Relaxed point defects in Bi10Mo3O24 (C2)

Each is one defect in a periodic cell, named by the atoms that it adds and removes. Nearby atoms may have rearranged, and its site needn't be the most stable one. Unless it was free, the lattice is the bulk crystal's, which may come from another functional.

Nb in place of one Bi atom (Bi19Mo6NbO48, charge +2), loosely relaxed in r2SCAN:
74
Lattice="-0.8753 5.6584 8.6854 -0.8753 -5.6584 8.6854 11.8669 2.8292 -0.0284" pbc="T T T"
O 2.852 0.468 0.707
O 9.905 2.228 2.014
Bi 0.522 0.004 2.8
O 4.991 1.493 2.81
O 7.373 0.515 3.078
O 2.072 1.491 3.485
O 2.161 -1.477 3.607
Bi 6.79 2.403 3.944
O 11.384 1.298 4.347
O 11.422 4.037 4.333
Bi 4.071 -0.589 4.703
Bi 1.232 -2.845 5.105
O 8.692 1.441 5.067
Bi 1.195 2.793 5.052
O 8.836 4.327 5.186
O 3.753 3.286 5.557
O 5.896 1.5 5.773
O 5.952 -1.428 5.854
Bi 10.356 2.853 5.888
O 1.446 -0.403 6.515
Bi 7.651 -0.084 6.554
Bi 7.769 5.555 6.721
Nb 4.821 2.707 6.906
Bi 4.967 -3.051 7.007
O 6.024 4.123 6.989
O -0.469 -3.741 7.231
O -0.453 1.903 7.209
O 3.665 1.038 7.592
Mo 2.414 5.218 7.945
Mo 2.299 -0.079 8.024
O 8.458 -2.005 8.078
O 9.417 0.96 8.07
O 8.692 3.718 8.078
O 9.702 6.746 8.165
O 3.455 3.741 8.349
O 3.195 -1.499 8.584
Mo 10.895 0.08 8.578
O 6.585 1.662 8.593
Mo -0.812 2.856 8.654
O 6.955 6.879 8.762
O 0.328 -1.608 8.919
O 0.624 3.822 9.047
O 1.508 0.804 9.347
Mo 7.838 2.751 9.303
Mo 7.894 -3.047 9.391
O 10.652 -0.848 10.07
O 10.649 4.797 10.106
O 6.629 -2.101 10.23
O 6.839 3.88 10.238
Bi 5.154 -0.129 10.261
Bi 5.136 5.554 10.286
O 8.895 2.083 10.563
Bi 2.43 -2.976 10.799
Bi 2.385 2.735 10.767
Bi -0.402 -0.004 11.392
O 3.974 1.337 11.467
O 4.001 -1.396 11.623
O 4.056 4.199 11.617
O 6.52 0.451 11.732
O 1.304 -1.399 12.231
Bi 8.774 -0.01 12.215
O 1.24 1.388 12.195
Bi 8.777 5.687 12.259
Bi 6.083 2.36 12.727
Bi 2.941 -0.089 13.032
O 10.543 1.253 12.96
O 10.538 4.023 12.958
O 7.936 1.487 13.677
O 8.015 4.349 13.896
O 2.726 3.049 14.159
O 5.19 1.255 14.374
Bi 9.569 2.856 14.546
O 0.368 -0.63 15.319
O 2.729 0.623 15.875

Nb in place of one Bi atom (Bi19Mo6NbO48, atomic moments summing to 1.8 μB), loosely relaxed in r2SCAN:
74
Lattice="-0.8753 5.6584 8.6854 -0.8753 -5.6584 8.6854 11.8669 2.8292 -0.0284" pbc="T T T"
O 3.053 0.525 0.765
O 9.832 2.33 2.021
Bi 0.541 0.03 2.839
O 4.949 1.548 2.846
O 7.334 0.585 3.077
O 2.069 1.481 3.501
O 2.112 -1.475 3.602
Bi 9.586 0.076 3.592
Bi 6.719 2.42 4.055
O 11.392 4.055 4.322
O 11.33 1.336 4.37
Bi 4.071 -0.566 4.842
Bi 1.253 -2.763 5.148
O 8.66 1.481 5.087
Bi 1.194 2.824 5.062
O 8.809 4.353 5.149
O 3.68 3.182 5.535
O 5.849 1.359 5.733
O 5.907 -1.477 5.929
Bi 10.314 2.862 5.853
O 1.646 -0.55 6.353
Bi 7.538 -0.106 6.56
O 6.091 3.965 6.721
Bi 7.632 5.48 6.677
Nb 4.687 2.628 6.964
Bi 4.804 -3.177 7.11
O -0.368 -3.83 7.29
O -0.346 1.836 7.281
O 3.683 0.979 7.515
Mo 2.232 -0.239 8.043
O 9.583 0.963 7.987
Mo 2.336 5.163 7.974
O 8.43 -2.001 8.082
O 8.666 3.735 8.11
O 9.846 6.777 8.131
O 3.62 3.722 8.328
O 3.377 -1.633 8.542
Mo -0.813 -2.689 8.552
O 6.548 1.695 8.58
Mo -0.695 2.902 8.647
O 0.532 -1.513 8.688
O 6.979 6.868 8.766
O 0.771 3.886 8.97
Mo 7.772 2.791 9.319
Mo 7.809 -3.002 9.397
O 1.75 0.746 9.493
O -1.019 -3.477 10.121
O 10.785 4.923 10.148
O 6.497 -2.058 10.154
Bi 5.024 -0.125 10.255
O 6.797 3.922 10.265
Bi 5.024 5.599 10.335
O 8.854 2.076 10.524
Bi 2.414 -2.96 10.785
Bi 2.401 2.705 10.81
Bi -0.373 0.027 11.44
O 3.992 1.388 11.596
O 3.949 -1.367 11.656
O 6.493 0.473 11.666
O 4.047 4.241 11.693
Bi 8.721 0.04 12.191
O 1.249 1.382 12.25
O 1.251 -1.389 12.268
Bi 5.947 2.33 12.734
O 10.48 4.037 12.928
O 10.503 1.277 12.96
Bi 2.906 -0.128 13.18
O 7.91 1.52 13.617
O 7.977 4.403 13.898
O 2.706 3.022 14.157
O 5.13 1.167 14.352
Bi 9.524 2.838 14.486
O 0.411 -0.679 15.207
O 2.748 0.565 15.784

Nb in place of one Bi atom (Bi19Mo6NbO48, charge +1, atomic moments summing to 0.9 μB), loosely relaxed in r2SCAN:
74
Lattice="-0.8753 5.6584 8.6854 -0.8753 -5.6584 8.6854 11.8669 2.8292 -0.0284" pbc="T T T"
O 2.655 0.544 0.72
O 9.918 2.264 1.947
O 4.98 1.51 2.723
Bi 0.586 0.047 2.791
O 7.344 0.501 3.066
O 2.144 1.464 3.528
O 2.141 -1.452 3.581
Bi 9.626 0.032 3.582
Bi 6.748 2.387 3.916
O 11.378 1.3 4.328
O 11.415 4.058 4.308
Bi 3.982 -0.56 4.681
O 8.68 1.474 5.026
Bi 1.239 -2.851 5.059
Bi 1.186 2.777 5.077
O 8.791 4.328 5.174
O 3.698 3.297 5.63
O 5.898 1.548 5.79
Bi 10.305 2.857 5.835
O 5.929 -1.404 5.982
O 1.923 -0.147 6.308
Bi 7.632 -0.105 6.575
Bi 7.621 5.489 6.768
Nb 4.748 2.629 6.973
Bi 4.86 -3.003 7.074
O -0.317 -3.893 7.251
O -0.393 1.849 7.271
O 5.954 4.039 7.369
O 9.68 0.935 7.919
O 3.838 1.174 7.927
O 8.452 -2.004 8.045
Mo 2.237 5.276 7.96
Mo 2.287 -0.125 8.052
O 8.693 3.691 8.079
O 9.617 6.659 8.091
O 0.646 -1.481 8.395
O 3.291 3.874 8.413
Mo -0.688 -2.675 8.463
O 3.462 -1.509 8.548
Mo 10.984 5.647 8.637
O 6.796 1.479 8.672
O 6.952 6.854 8.735
O 0.482 3.842 9.136
Mo 7.852 2.745 9.339
Mo 7.876 -3.052 9.352
O 1.619 0.752 9.503
O -0.817 -3.349 10.091
O 10.568 4.745 10.106
O 6.605 -2.114 10.183
Bi 5.095 -0.144 10.186
O 6.799 3.803 10.313
Bi 5.116 5.489 10.266
O 8.978 2.104 10.543
Bi 2.385 2.675 10.695
Bi 2.419 -2.956 10.776
Bi -0.424 -0.038 11.424
O 3.966 1.327 11.491
O 3.962 -1.399 11.617
O 4.032 4.184 11.595
O 6.492 0.446 11.708
Bi 8.706 0.013 12.233
O 1.221 1.395 12.207
O 1.267 -1.407 12.263
Bi 5.954 2.283 12.75
O 10.503 1.258 12.978
O 10.53 4.007 12.957
Bi 2.924 -0.112 13.057
O 7.888 1.487 13.667
O 8.028 4.383 13.904
O 2.72 3.069 14.132
O 5.095 1.162 14.395
Bi 9.532 2.803 14.525
O 0.203 -0.741 15.344
O 2.487 0.712 15.836

Nb in place of one Bi atom (Bi19Mo6NbO48, charge -2), loosely relaxed in r2SCAN:
74
Lattice="-0.8753 5.6584 8.6854 -0.8753 -5.6584 8.6854 11.8669 2.8292 -0.0284" pbc="T T T"
O 2.765 0.749 0.626
O 9.916 2.137 1.902
O 7.355 0.475 2.894
O 4.928 1.472 2.861
Bi 0.499 0.032 3.047
O 2.154 -1.254 3.749
O 2.039 1.713 3.845
Bi 6.821 2.325 3.983
O 11.434 1.17 4.108
O -0.331 1.325 4.622
Bi 4.16 -0.429 4.805
O 8.605 1.265 4.995
Bi 1.218 -2.812 5.087
Nb 1.238 3.035 5.121
O 8.833 4.337 5.186
O 3.502 -2.398 5.633
O 6.013 -1.454 5.675
O 5.932 1.341 5.677
O 3.338 3.242 5.655
O 5.783 4.265 6.04
Bi 10.5 3.226 6.321
Bi 7.599 -0.115 6.442
Bi 7.601 5.527 6.561
O 0.948 -0.718 6.787
O 0.839 2.321 6.833
Bi 4.767 -3.195 7.093
O 3.46 0.47 7.185
Bi 4.733 2.681 7.167
O -0.483 -3.681 7.363
O 9.802 6.356 7.725
O 8.335 3.59 7.923
O 8.616 -2.187 7.968
Mo 2.039 5.206 8.032
Mo 2.16 -0.39 8.056
Mo -0.583 2.651 8.247
O 9.577 1.178 8.262
O 3.332 3.898 8.615
O 3.081 -1.797 8.665
Mo 10.938 0.144 8.724
O 0.556 4.087 8.666
O 6.966 6.864 8.687
O 6.844 1.188 8.808
Mo 7.899 -3.069 9.317
O 0.44 -1.655 9.274
Mo 7.782 2.606 9.324
O 1.768 0.74 9.384
O -0.94 1.831 9.775
O 6.5 3.632 10.015
O 6.685 -2.017 10.078
O 10.486 -0.803 10.132
Bi 4.969 5.605 10.211
Bi 5.08 -0.136 10.372
O 8.853 2.315 10.711
Bi 2.461 2.82 10.728
Bi 2.397 -2.83 10.987
O 4.137 1.591 11.349
Bi -0.242 0.125 11.433
O 4.043 4.256 11.628
O 4.021 -1.429 11.739
O 6.482 0.401 11.828
O 1.188 1.588 12.154
Bi 8.753 5.648 12.216
O 1.249 -1.304 12.345
Bi 8.728 0.024 12.318
Bi 5.941 2.49 12.664
O 10.501 3.981 12.977
O -1.279 -1.688 13.232
Bi 3.121 -0.361 13.667
O 7.905 1.496 13.718
O 7.999 4.271 13.829
O 5.054 1.362 14.274
Bi 9.525 2.838 14.593
O 0.531 -0.665 14.952
O 2.789 0.595 15.817

Nb in place of one Bi atom (Bi19Mo6NbO48, charge -3, atomic moments summing to 4.5 μB), loosely relaxed in r2SCAN:
74
Lattice="-0.8753 5.6584 8.6854 -0.8753 -5.6584 8.6854 11.8669 2.8292 -0.0284" pbc="T T T"
O 2.972 0.892 0.595
Mo 9.04 2.478 0.661
O 10.351 2.266 2.083
O 4.959 1.38 2.946
Nb 0.252 0.049 3.043
O 7.476 0.479 2.966
O 1.747 -1.228 3.413
O 1.844 1.487 3.401
Bi 9.665 0.075 3.586
Bi 6.77 2.442 3.833
O 11.333 1.453 4.381
O 11.4 4.004 4.398
Bi 4.353 -0.285 4.748
Bi 1.281 -2.716 5.025
O 8.769 1.468 5.072
Bi 1.304 2.919 5.094
O 8.863 4.394 5.115
O 3.518 -2.369 5.47
O 5.924 1.298 5.646
O 3.593 3.226 5.58
O 5.94 -1.356 5.896
O 5.988 4.284 5.911
Bi 10.19 2.906 5.979
Bi 7.65 5.566 6.532
Bi 7.608 -0.148 6.611
O 1.059 -0.58 6.813
Bi 4.845 -3.168 6.928
Bi 4.98 2.713 7.133
O -0.62 -3.494 7.238
O 3.5 0.751 7.233
O -0.462 2.16 7.272
O 8.459 3.541 7.843
O 8.406 -1.959 7.976
Mo 2.253 5.308 7.987
Mo 2.244 -0.21 8.056
O 9.589 6.899 8.242
O 3.124 -1.643 8.63
O 3.282 3.84 8.611
O 6.726 1.078 8.706
Mo -0.814 3.124 8.697
Mo 10.95 -0.073 8.843
O 9.49 0.984 8.785
O 6.888 6.895 8.777
O 0.538 4.245 9.049
Mo 7.964 2.4 9.253
O 0.395 -1.839 9.36
O 1.667 0.825 9.389
O 6.453 3.568 9.95
O -0.927 -4.226 10.119
O 10.735 4.969 10.087
Bi 5.339 5.425 10.101
Bi 5.403 -0.41 10.171
O 6.852 -2.141 10.412
Bi 2.433 -3.072 10.844
Bi 2.572 2.76 10.757
O 8.625 2.308 11.017
O 4.243 1.479 11.177
Bi -0.256 0.068 11.541
O 4.215 -1.521 11.706
O 6.55 0.401 11.734
O 4.153 4.216 11.69
Bi 8.754 0.212 12.155
O 1.266 1.541 12.221
O 1.326 -1.354 12.32
Bi 5.969 2.443 12.328
O -1.282 -1.455 13.021
O -1.296 1.284 13.052
Bi 3.312 -0.461 13.415
O 7.944 1.466 13.715
O 7.985 4.346 13.809
O 5.116 1.39 14.174
Bi 9.485 2.905 14.518
O 0.376 -0.601 15.211
O 2.862 0.482 15.77

Nb in place of one Bi atom (Bi19Mo6NbO48, charge -1, atomic moments summing to 0.9 μB), loosely relaxed in r2SCAN:
74
Lattice="-0.8753 5.6584 8.6854 -0.8753 -5.6584 8.6854 11.8669 2.8292 -0.0284" pbc="T T T"
O 2.605 0.75 0.568
O 9.959 2.127 1.867
O 4.932 1.479 2.837
Bi 0.526 0.048 3.024
O 7.384 0.5 2.965
Bi 9.619 0.052 3.588
O 2.181 -1.291 3.69
O 2.023 1.689 3.826
Bi 6.829 2.357 4.027
O 11.437 1.268 4.193
O -0.364 1.345 4.577
Bi 4.16 -0.447 4.799
Bi 1.223 -2.804 5.086
O 8.628 1.34 5.066
Nb 1.21 3.026 5.106
O 8.815 4.329 5.169
O 3.512 -2.437 5.579
O 5.919 1.326 5.679
O 3.305 3.253 5.678
O 5.957 -1.468 5.837
O 5.79 4.235 6.008
Bi 10.487 3.173 6.236
Bi 7.594 -0.115 6.488
Bi 7.564 5.509 6.53
O 0.976 -0.718 6.759
O 0.799 2.289 6.798
Bi 4.771 -3.169 7.074
Bi 4.732 2.663 7.137
O 3.455 0.507 7.2
O -0.521 -3.668 7.316
O 9.906 6.358 7.64
O 8.59 -2.181 7.963
Mo 2.158 -0.368 8.049
O 8.35 3.609 7.95
Mo 2.094 5.212 8.024
O 9.573 1.188 8.237
Mo -0.58 2.643 8.257
O 3.084 -1.779 8.645
Mo 10.928 0.141 8.702
O 3.424 3.987 8.651
O 6.977 6.873 8.706
O 6.829 1.239 8.819
O 0.705 3.903 8.79
O 0.433 -1.669 9.245
Mo 7.899 -3.052 9.332
Mo 7.815 2.621 9.344
O 1.758 0.743 9.385
O -0.955 1.767 9.739
O 6.708 -2.001 10.13
O 10.473 -0.81 10.11
O 6.581 3.664 10.091
Bi 5.031 5.592 10.255
Bi 5.075 -0.135 10.366
O 8.909 2.27 10.704
Bi 2.444 2.822 10.758
Bi 2.402 -2.844 10.97
Bi -0.277 0.098 11.437
O 4.138 1.564 11.377
O 3.993 -1.427 11.723
O 4.092 4.249 11.67
O 6.476 0.404 11.828
O 1.166 1.582 12.132
Bi 8.737 0.037 12.302
O 1.267 -1.314 12.351
Bi 5.938 2.44 12.655
O 10.506 4.012 12.97
O -1.267 -1.656 13.161
Bi 3.084 -0.385 13.605
O 7.906 1.489 13.71
O 7.987 4.317 13.847
O 5.058 1.33 14.295
Bi 9.528 2.871 14.572
O 0.414 -0.711 15.011
O 2.664 0.602 15.781

Nb in place of one Bi atom (Bi19Mo6NbO48, charge +2), loosely relaxed in HSE06:
74
Lattice="-0.8753 5.6584 8.6854 -0.8753 -5.6584 8.6854 11.8669 2.8292 -0.0284" pbc="T T T"
O 2.852 0.456 0.676
O 9.889 2.222 1.978
Bi 0.523 0.016 2.801
O 4.986 1.498 2.814
O 7.347 0.503 3.121
O 2.057 1.509 3.453
O 2.165 -1.489 3.595
Bi 9.634 0.07 3.599
Bi 6.748 2.382 3.957
O 11.39 1.311 4.345
O -0.434 1.216 4.36
Bi 4.095 -0.623 4.715
Bi 1.186 2.807 5.02
Bi 1.231 -2.832 5.076
O 8.699 1.458 5.076
O 8.87 4.36 5.215
O 3.775 3.332 5.565
O 5.879 1.52 5.773
O 5.947 -1.425 5.861
Bi 10.362 2.871 5.881
O 1.484 -0.384 6.544
Bi 7.657 -0.07 6.559
Bi 7.77 5.527 6.76
Nb 4.818 2.735 6.902
Bi 4.976 -3.056 6.999
O 6.046 4.113 7.012
O -0.442 -3.783 7.244
O -0.426 1.893 7.227
O 3.698 1.071 7.583
Mo 2.431 5.224 7.931
Mo 2.35 -0.047 8.018
O 9.447 0.905 8.027
O 8.407 -2.02 8.077
O 8.673 3.718 8.08
O 9.7 6.697 8.126
O 3.465 3.76 8.342
O 3.226 -1.456 8.575
Mo 10.9 0.037 8.569
O 6.585 1.692 8.617
Mo -0.819 2.838 8.649
O 6.962 6.88 8.774
O 0.303 -1.657 8.931
O 0.576 3.814 9.069
O 1.549 0.791 9.335
Mo 7.813 2.775 9.308
Mo 7.867 -3.043 9.393
O 10.638 -0.88 10.046
O 10.636 4.771 10.078
O 6.613 -2.115 10.231
Bi 5.146 -0.148 10.284
O 6.854 3.903 10.252
Bi 5.134 5.543 10.319
O 8.855 2.062 10.525
Bi 2.433 -2.973 10.793
Bi 2.386 2.737 10.765
Bi -0.411 0.002 11.397
O 3.942 1.314 11.456
O 3.985 -1.402 11.612
O 4.055 4.188 11.623
O 6.491 0.425 11.771
O 1.306 -1.4 12.203
Bi 8.757 0.011 12.236
O 1.236 1.389 12.181
Bi 6.091 2.326 12.753
O 10.552 1.253 12.939
Bi 2.922 -0.097 13.007
O 10.542 4.028 12.951
O 7.954 1.521 13.65
O 8.046 4.39 13.931
O 2.722 3.057 14.178
O 5.205 1.272 14.391
Bi 9.575 2.879 14.535
O 0.384 -0.662 15.337
O 2.713 0.636 15.867

Nb in place of one Bi atom (Bi19Mo6NbO48, charge +1, atomic moments summing to 0.9 μB), loosely relaxed in HSE06:
74
Lattice="-0.8753 5.6584 8.6854 -0.8753 -5.6584 8.6854 11.8669 2.8292 -0.0284" pbc="T T T"
O 2.689 0.52 0.711
O 9.897 2.275 1.909
O 4.981 1.502 2.728
Bi 0.604 0.046 2.807
O 7.327 0.48 3.106
O 2.139 1.48 3.518
O 2.136 -1.437 3.597
Bi 9.616 0.063 3.6
Bi 6.727 2.359 3.925
O -0.433 1.229 4.339
O 11.382 1.308 4.323
Bi 4.002 -0.593 4.682
Bi 1.237 -2.836 5.042
O 8.691 1.502 5.014
Bi 1.177 2.785 5.063
O 8.824 4.375 5.202
O 3.587 -2.579 5.468
O 3.694 3.307 5.629
O 5.869 1.542 5.767
Bi 10.308 2.877 5.825
O 5.937 -1.414 5.991
O 1.903 -0.127 6.331
Bi 7.633 -0.12 6.58
Bi 7.613 5.46 6.809
Nb 4.737 2.628 6.95
Bi 4.86 -3.004 7.069
O -0.29 -3.884 7.262
O -0.37 1.836 7.3
O 5.966 4.02 7.313
O 9.708 0.912 7.899
O 3.823 1.198 7.89
O 8.403 -1.992 8.048
Mo 2.29 -0.121 8.037
Mo 2.263 5.276 7.957
O 8.656 3.686 8.087
O 9.642 6.624 8.062
Mo -0.663 -2.664 8.447
O 0.656 -1.469 8.385
O 3.316 3.89 8.404
O 3.475 -1.476 8.542
Mo 10.99 5.63 8.638
O 6.785 1.497 8.683
O 6.963 6.867 8.742
O 0.467 3.81 9.168
Mo 7.833 2.743 9.344
Mo 7.849 -3.034 9.351
O 1.654 0.761 9.506
O -0.783 -3.325 10.059
O 10.556 4.72 10.08
O 6.588 -2.12 10.182
Bi 5.078 -0.161 10.216
O 6.806 3.801 10.311
Bi 5.115 5.468 10.305
O 8.947 2.078 10.517
Bi 2.375 2.624 10.67
Bi 2.424 -2.973 10.779
Bi -0.434 -0.027 11.426
O 3.938 1.297 11.484
O 3.948 -1.414 11.618
O 4.039 4.178 11.618
O 6.466 0.417 11.747
O 1.265 -1.402 12.247
Bi 8.687 0.037 12.248
O 1.209 1.403 12.195
Bi 5.956 2.256 12.768
Bi 2.906 -0.132 13.042
O 10.512 1.267 12.979
O 10.532 4.011 12.954
O 7.907 1.543 13.625
O 8.052 4.422 13.928
O 5.112 1.185 14.414
Bi 9.543 2.821 14.515
O 0.216 -0.765 15.384
O 2.476 0.712 15.826

Nb in place of one Bi atom (Bi19Mo6NbO48, atomic moments summing to 1.8 μB), loosely relaxed in HSE06:
74
Lattice="-0.8753 5.6584 8.6854 -0.8753 -5.6584 8.6854 11.8669 2.8292 -0.0284" pbc="T T T"
O 3.077 0.539 0.734
O 9.795 2.34 1.975
Bi 0.536 0.036 2.848
O 4.951 1.541 2.82
O 7.313 0.564 3.106
O 2.044 1.501 3.471
O 2.089 -1.471 3.597
Bi 9.57 0.108 3.603
Bi 6.692 2.398 4.044
O 11.392 4.061 4.322
O 11.322 1.359 4.38
Bi 4.131 -0.583 4.873
Bi 1.18 2.837 5.036
Bi 1.265 -2.722 5.14
O 8.666 1.512 5.063
O 8.816 4.39 5.171
O 3.682 3.186 5.553
O 5.855 1.365 5.718
Bi 10.308 2.877 5.838
O 5.923 -1.457 5.909
O 1.651 -0.57 6.388
Bi 7.526 -0.101 6.551
Bi 7.613 5.44 6.712
O 6.087 3.935 6.763
Nb 4.665 2.631 6.971
Bi 4.781 -3.23 7.111
O -0.329 -3.824 7.307
O -0.279 1.83 7.306
O 3.723 0.961 7.489
Mo 2.257 -0.251 8.045
O 9.646 0.957 7.958
Mo 2.341 5.159 7.976
O 8.379 -2.003 8.073
O 8.625 3.735 8.135
O 9.89 6.732 8.086
O 3.626 3.701 8.323
Mo -0.775 -2.682 8.544
O 3.4 -1.626 8.559
O 6.555 1.695 8.608
Mo -0.654 2.903 8.632
O 0.563 -1.518 8.704
O 6.967 6.886 8.771
O 0.785 3.904 8.979
Mo 7.746 2.792 9.337
Mo 7.769 -2.982 9.387
O 1.829 0.746 9.481
O -1.007 -3.466 10.091
O 6.474 -2.046 10.146
O 10.819 4.917 10.107
Bi 5.006 -0.143 10.268
O 6.791 3.905 10.295
Bi 5.03 5.567 10.358
O 8.824 2.052 10.5
Bi 2.415 -2.989 10.761
Bi 2.4 2.687 10.817
Bi -0.388 0.04 11.456
O 3.919 -1.374 11.646
O 3.966 1.371 11.603
O 6.463 0.442 11.704
O 4.037 4.236 11.702
Bi 8.695 0.064 12.207
O 1.244 1.376 12.246
O 1.232 -1.38 12.266
Bi 5.931 2.294 12.745
O 10.466 4.04 12.92
O 10.5 1.288 12.964
Bi 2.873 -0.138 13.147
O 7.913 1.566 13.588
O 7.985 4.445 13.903
O 2.706 3.036 14.177
O 5.141 1.167 14.373
Bi 9.505 2.868 14.471
O 0.436 -0.691 15.232
O 2.745 0.577 15.78
